Relaxed crystal structures

ThAl3 (P63/mmc), relaxed in PBEsol:
{"group": "P6_3/mmc", "cell": {"a": 6.458, "c": 4.601}, "sites": [["Th", "2c", "1/3", "2/3", 0.25], ["Al", "6h", 0.8582, 0.7164, 0.25]]}

V3Sn (P63/mmc), no spin, relaxed in r2SCAN:
{"group": "P6_3/mmc", "cell": {"a": 5.619, "c": 4.505}, "sites": [["V", "6h", 0.8505, 0.701, 0.25], ["Sn", "2c", "1/3", "2/3", 0.25]]}

PaPt5 (P-3m1), no spin, relaxed in r2SCAN:
{"group": "P-3m1", "cell": {"a": 5.71, "c": 14.518}, "sites": [["Pt", "2d", "1/3", "2/3", 0.0844], ["Pt", "6i", 0.8333, 0.1667, 0.0799], ["Pa", "2d", "1/3", "2/3", 0.413], ["Pt", "6i", 0.8349, 0.1651, 0.4133], ["Pa", "2d", "1/3", "2/3", 0.7656], ["Pt", "6i", 0.8351, 0.1649, 0.7535]]}
